Relaxed structures: F-43m SiC(100) on F-43m InP(100)

4 cells of SiC(100) on 2 of InP(100), with [01-1] along [001]; the film is strained by −4.3% and −4.3% in the plane and +3.0% along its normal. The learned potential PET-MAD placed the film on the substrate, for up to three pairs of terminations. DFT then relaxed up to 6 Å on each side of the interface, with the rest of the substrate held and the rest of the film rigid, and the same atoms of each slab alone.

The interface (36 C, 16 In, 16 P and 36 Si atoms), relaxed in r2SCAN+rVV10:
104
Lattice="4.162 4.162 0 -4.162 4.162 0 0 0 57.6" pbc="T T F"
P 0.004 6.188 6.636
In -1.606 6.25 8.459
In 1.603 6.253 8.469
P -2.086 4.17 9.87
P 2.081 4.167 9.867
In -0.003 0.025 11.366
In -0.002 4.137 11.361
P 0 2.081 12.83
P 0 6.243 12.83
In -2.081 2.081 14.302
In 2.081 2.081 14.302
P -2.081 4.162 15.773
P 2.081 4.162 15.773
In 0 0 17.244
In 0 4.162 17.244
P 0 2.081 18.716
P 0 6.243 18.716
In -2.081 2.081 20.188
In 2.081 2.081 20.188
P -2.081 4.162 21.659
P 2.081 4.162 21.659
In 0 0 23.131
In 0 4.162 23.131
P 0 2.081 24.602
P 0 6.243 24.602
In -2.076 2.078 26.05
In -2.087 6.187 26.093
P 2.01 4.158 27.499
P -2.163 4.092 27.609
In -0.057 4.258 29.046
In 3.996 4.152 29.068
P 1.635 2.231 30.513
C 0.295 5.073 30.914
C 0.35 0.913 30.984
Si -1.009 1.871 32.049
Si 1.099 3.883 32.008
Si -0.878 5.86 32.007
Si -2.861 3.738 32.066
C 2.217 4.853 33.133
C 0.108 6.965 33.134
C 0.112 2.823 33.176
C -1.928 4.873 33.181
Si 1.168 1.763 34.261
Si -0.909 3.843 34.31
Si 3.257 3.843 34.267
Si 1.153 5.9 34.262
C 0.13 0.722 35.387
C -1.967 2.786 35.388
C 2.212 2.801 35.387
C 0.131 4.88 35.408
Si -0.916 1.754 36.508
Si -2.999 3.837 36.508
Si 1.172 3.835 36.513
Si -0.916 5.923 36.512
C 0.126 2.796 37.628
C -1.955 4.877 37.628
C 2.207 4.877 37.628
C 0.126 6.958 37.628
Si 1.166 1.756 38.749
Si -0.915 3.837 38.749
Si 3.247 3.837 38.749
Si 1.166 5.918 38.749
C 0.126 0.715 39.869
C -1.955 2.796 39.869
C 2.207 2.796 39.869
C 0.126 4.877 39.869
Si -0.915 1.756 40.99
Si -2.996 3.837 40.99
Si 1.166 3.837 40.99
Si -0.915 5.918 40.99
C 0.126 2.796 42.11
C -1.955 4.877 42.11
C 2.207 4.877 42.11
C 0.126 6.958 42.11
Si 1.166 1.756 43.231
Si -0.915 3.837 43.231
Si 3.247 3.837 43.231
Si 1.166 5.918 43.231
C 0.126 0.715 44.351
C -1.955 2.796 44.351
C 2.207 2.796 44.351
C 0.126 4.877 44.351
Si -0.912 1.758 45.473
Si -2.998 3.834 45.472
Si 1.164 3.834 45.472
Si -0.912 5.92 45.473
C 0.125 2.796 46.595
C -1.956 4.877 46.576
C 2.206 4.877 46.576
C 0.125 6.958 46.595
Si 1.174 1.747 47.714
Si -0.924 3.845 47.714
Si 3.239 3.845 47.714
Si 1.174 5.909 47.714
C 0.124 0.716 48.828
C -1.957 2.796 48.827
C 2.205 2.796 48.827
C 0.124 4.878 48.828
Si -0.907 1.765 49.975
Si -3.002 3.829 49.973
Si 1.16 3.829 49.973
Si -0.907 5.927 49.975
C -1.961 4.884 50.964
C 2.201 4.884 50.964

The strained slab of F-43m SiC(100) alone (36 C and 36 Si atoms), relaxed in r2SCAN+rVV10:
72
Lattice="4.162 4.162 0 -4.162 4.162 0 0 0 33.6" pbc="T T F"
C -0.147 4.598 6.838
C 3.858 4.444 7.068
Si -0.999 1.777 7.876
Si -2.972 3.747 7.878
Si 1.061 3.936 7.931
Si -0.81 5.805 7.931
C 0.123 2.753 9.01
C -1.994 4.868 9.01
C 2.173 4.868 9.063
C 0.12 6.918 9.064
Si 1.139 1.722 10.145
Si -0.921 3.824 10.13
Si 3.229 3.813 10.151
Si 1.151 5.897 10.195
C 0.104 0.688 11.274
C -1.958 2.788 11.272
C 2.184 2.768 11.266
C 0.104 4.85 11.281
Si -0.928 1.733 12.393
Si -3.012 3.818 12.393
Si 1.15 3.809 12.393
Si -0.937 5.896 12.393
C 0.109 2.774 13.509
C -1.972 4.855 13.509
C 2.19 4.855 13.509
C 0.109 6.936 13.509
Si 1.149 1.733 14.63
Si -0.932 3.814 14.63
Si 3.23 3.814 14.63
Si 1.149 5.895 14.63
C 0.109 0.693 15.75
C -1.972 2.774 15.75
C 2.19 2.774 15.75
C 0.109 4.855 15.75
Si -0.932 1.733 16.871
Si -3.013 3.814 16.871
Si 1.149 3.814 16.871
Si -0.932 5.895 16.871
C 0.109 2.774 17.991
C -1.972 4.855 17.991
C 2.19 4.855 17.991
C 0.109 6.936 17.991
Si 1.149 1.733 19.112
Si -0.932 3.814 19.112
Si 3.23 3.814 19.112
Si 1.149 5.895 19.112
C 0.109 0.693 20.233
C -1.972 2.774 20.233
C 2.19 2.774 20.233
C 0.109 4.855 20.233
Si -0.929 1.735 21.354
Si -3.016 3.811 21.354
Si 1.146 3.811 21.354
Si -0.929 5.897 21.354
C 0.108 2.774 22.477
C -1.973 4.854 22.458
C 2.189 4.854 22.458
C 0.108 6.936 22.477
Si 1.157 1.724 23.595
Si -0.941 3.822 23.595
Si 3.221 3.822 23.595
Si 1.157 5.886 23.595
C 0.107 0.693 24.709
C -1.975 2.773 24.708
C 2.187 2.773 24.708
C 0.107 4.855 24.709
Si -0.925 1.742 25.857
Si -3.019 3.806 25.855
Si 1.143 3.806 25.855
Si -0.925 5.904 25.857
C -1.978 4.861 26.845
C 2.184 4.861 26.845

The interface (36 C, 16 In, 16 P and 36 Si atoms), relaxed in r2SCAN+rVV10:
104
Lattice="4.162 4.162 0 -4.162 4.162 0 0 0 60.48" pbc="T T F"
P 0.004 6.188 7.776
In -1.606 6.25 9.598
In 1.603 6.253 9.608
P -2.086 4.17 11.01
P 2.081 4.167 11.006
In -0.003 0.025 12.505
In -0.002 4.137 12.501
P 0 2.081 13.969
P 0 6.243 13.969
In -2.081 2.081 15.441
In 2.081 2.081 15.441
P -2.081 4.162 16.912
P 2.081 4.162 16.912
In 0 0 18.384
In 0 4.162 18.384
P 0 2.081 19.855
P 0 6.243 19.855
In -2.081 2.081 21.327
In 2.081 2.081 21.327
P -2.081 4.162 22.798
P 2.081 4.162 22.798
In 0 0 24.27
In 0 4.162 24.27
P 0 2.081 25.741
P 0 6.243 25.741
In -2.068 2.114 27.237
In 2.074 2.085 27.198
P -2.143 4.211 28.743
P 2.038 4.152 28.655
In -0.053 4.149 30.196
In -0.108 7.989 30.195
Si 0.76 2.636 32.157
P 2.654 4.96 32.222
Si 0.894 6.564 32.15
C -0.352 1.671 33.294
C -2.504 3.623 33.294
C 1.801 3.729 33.258
C -0.259 5.79 33.318
Si -1.389 2.71 34.424
Si -3.45 4.735 34.366
Si 0.722 4.746 34.425
Si -1.319 6.814 34.371
C -0.319 3.711 35.533
C -2.409 5.797 35.483
C 1.775 5.781 35.549
C -0.328 7.882 35.528
Si 0.723 2.663 36.639
Si -1.365 4.765 36.634
Si 0.72 6.835 36.639
Si 2.806 4.748 36.66
C -0.315 1.631 37.767
C -2.4 3.717 37.754
C 1.757 3.705 37.763
C -0.322 5.797 37.758
Si -1.36 2.673 38.879
Si -3.441 4.754 38.879
Si 0.721 4.754 38.879
Si -1.36 6.835 38.879
C -0.319 3.713 39.999
C -2.401 5.794 39.999
C 1.762 5.794 39.999
C -0.319 7.875 39.999
Si 0.721 2.673 41.12
Si -1.36 4.754 41.12
Si 2.802 4.754 41.12
Si 0.721 6.835 41.12
C -0.319 1.632 42.24
C -2.401 3.713 42.24
C 1.762 3.713 42.24
C -0.319 5.794 42.24
Si -1.36 2.673 43.361
Si -3.441 4.754 43.361
Si 0.721 4.754 43.361
Si -1.36 6.835 43.361
C -0.319 3.713 44.481
C -2.401 5.794 44.481
C 1.762 5.794 44.481
C -0.319 7.875 44.481
Si 0.721 2.673 45.602
Si -1.36 4.754 45.602
Si 2.802 4.754 45.602
Si 0.721 6.835 45.602
C -0.332 1.644 46.718
C -2.391 3.704 46.718
C 1.771 3.704 46.718
C -0.332 5.806 46.718
Si -3.443 4.754 47.801
Si 0.719 4.754 47.801
Si -1.361 2.674 47.874
Si -1.361 6.835 47.874
C -0.272 3.762 48.962
C -2.45 5.747 48.96
C 1.712 5.747 48.96
C -0.272 7.924 48.962
Si 0.72 2.672 50.099
Si -1.362 4.755 50.098
Si 2.8 4.755 50.098
Si 0.72 6.834 50.099
C -0.77 2.08 51.083
C -1.952 3.264 51.083
C 2.21 3.264 51.083
C -0.77 6.243 51.083
Si -1.349 2.693 52.745
Si -1.349 6.855 52.745

The strained slab of F-43m SiC(100) alone (36 C and 36 Si atoms), relaxed in r2SCAN+rVV10:
72
Lattice="4.162 4.162 0 -4.162 4.162 0 0 0 34.56" pbc="T T F"
Si 0.91 2.837 6.776
Si 0.91 7 6.776
C 0.341 2.249 8.444
C -2.664 3.406 8.445
C 1.498 3.406 8.445
C 0.342 6.411 8.445
Si -1.161 2.827 9.426
Si -3.242 4.909 9.427
Si 0.92 4.909 9.426
Si -1.162 6.99 9.426
C -0.173 3.92 10.562
C -2.15 5.897 10.563
C 2.012 5.897 10.563
C -0.173 8.082 10.562
Si 0.919 2.827 11.645
Si 0.92 6.99 11.644
Si -1.161 4.908 11.726
Si 3.001 4.908 11.726
C -0.109 1.799 12.803
C -2.214 3.856 12.803
C 1.948 3.856 12.803
C -0.109 5.96 12.802
Si -1.161 2.827 13.921
Si -3.243 4.908 13.921
Si 0.92 4.908 13.921
Si -1.161 6.989 13.921
C -0.121 3.868 15.041
C -2.202 5.949 15.041
C 1.96 5.949 15.041
C -0.121 8.03 15.041
Si 0.92 2.827 16.162
Si -1.162 4.908 16.162
Si 3.001 4.908 16.162
Si 0.92 6.989 16.162
C -0.121 1.787 17.282
C -2.202 3.868 17.282
C 1.96 3.868 17.282
C -0.121 5.949 17.282
Si -1.161 2.827 18.403
Si -3.243 4.908 18.403
Si 0.92 4.908 18.403
Si -1.161 6.989 18.403
C -0.121 3.868 19.524
C -2.202 5.949 19.524
C 1.96 5.949 19.524
C -0.121 8.03 19.524
Si 0.92 2.827 20.644
Si -1.162 4.908 20.644
Si 3.001 4.908 20.644
Si 0.92 6.989 20.644
C -0.134 1.798 21.76
C -2.192 3.858 21.76
C 1.97 3.858 21.76
C -0.134 5.961 21.76
Si -3.244 4.909 22.844
Si 0.918 4.909 22.844
Si -1.163 2.828 22.916
Si -1.162 6.99 22.916
C -0.073 3.917 24.004
C -2.252 5.902 24.002
C 1.91 5.902 24.002
C -0.073 8.079 24.004
Si 0.918 2.827 25.142
Si -1.164 4.91 25.14
Si 2.998 4.91 25.14
Si 0.918 6.989 25.142
C -0.572 2.235 26.125
C -1.753 3.418 26.126
C 2.409 3.418 26.126
C -0.572 6.397 26.125
Si -1.15 2.847 27.787
Si -1.15 7.009 27.787

The interface (36 C, 16 In, 16 P and 36 Si atoms), relaxed in r2SCAN+rVV10:
104
Lattice="4.162 4.162 0 -4.162 4.162 0 0 0 57.6" pbc="T T F"
In -0.001 0.005 7.112
P 0.001 2.387 7.319
P 0.001 5.946 7.317
In -2.08 6.242 8.872
In 2.078 6.242 8.873
P -2.088 4.161 10.36
P 2.088 4.16 10.361
In 0 0 11.824
In 0 4.162 11.824
P 0 2.081 13.295
P 0 6.243 13.295
In -2.081 2.081 14.767
In 2.081 2.081 14.767
P -2.081 4.162 16.238
P 2.081 4.162 16.238
In 0 0 17.71
In 0 4.162 17.71
P 0 2.081 19.181
P 0 6.243 19.181
In -2.081 2.081 20.653
In 2.081 2.081 20.653
P -2.081 4.162 22.125
P 2.081 4.162 22.125
In 0 0 23.596
In 0 4.162 23.596
P -0.092 6.246 25.043
P -0.056 2.074 25.095
In 1.941 6.155 26.515
In 2.019 2.154 26.588
P -1.756 4.097 27.857
P 2.481 4.195 28.08
In -0.385 2.68 29.402
Si -2.901 4.96 29.531
Si 1.649 4.717 30.051
C -1.642 1.749 30.985
C 0.496 3.835 31.019
C -2.072 5.429 31.138
C -3.291 4.238 31.165
Si -0.56 0.757 32.141
Si 1.449 2.718 32.141
Si -2.624 2.803 32.123
Si -0.623 4.791 32.117
C 2.551 3.794 33.194
C 0.418 5.917 33.186
C 0.415 1.766 33.329
C -1.6 3.775 33.315
Si 1.482 4.855 34.327
Si -0.595 2.774 34.441
Si -2.67 4.849 34.38
Si -0.591 6.936 34.359
C -1.653 1.715 35.499
C -3.717 3.81 35.491
C 0.462 3.83 35.501
C -1.631 5.898 35.489
Si -0.594 0.692 36.613
Si -2.675 2.773 36.613
Si 1.487 2.773 36.613
Si -0.594 4.854 36.613
C 0.446 1.732 37.733
C -1.635 3.813 37.733
C 2.527 3.813 37.733
C 0.446 5.894 37.733
Si -0.594 2.773 38.854
Si -2.675 4.854 38.854
Si 1.487 4.854 38.854
Si -0.594 6.935 38.854
C -1.635 1.732 39.974
C -3.716 3.813 39.974
C 0.446 3.813 39.974
C -1.635 5.894 39.974
Si -0.594 0.692 41.095
Si -2.675 2.773 41.095
Si 1.487 2.773 41.095
Si -0.594 4.854 41.095
C 0.446 1.732 42.215
C -1.635 3.813 42.215
C 2.527 3.813 42.215
C 0.446 5.894 42.215
Si -0.594 2.773 43.336
Si -2.675 4.854 43.336
Si 1.487 4.854 43.336
Si -0.594 6.935 43.336
C -1.625 1.723 44.452
C -3.729 3.825 44.452
C 0.433 3.825 44.452
C -1.625 5.885 44.452
Si -2.677 2.773 45.535
Si 1.485 2.773 45.535
Si -0.595 0.692 45.608
Si -0.595 4.854 45.608
C 0.494 1.781 46.696
C -1.685 3.766 46.694
C 2.478 3.766 46.694
C 0.494 5.943 46.696
Si -0.597 2.774 47.832
Si -2.677 4.853 47.834
Si 1.485 4.853 47.834
Si -0.597 6.936 47.832
C -0.005 0.099 48.817
C -1.186 1.283 48.817
C -0.005 4.261 48.817
C -1.186 5.445 48.817
Si -0.583 0.712 50.479
Si -0.583 4.874 50.479
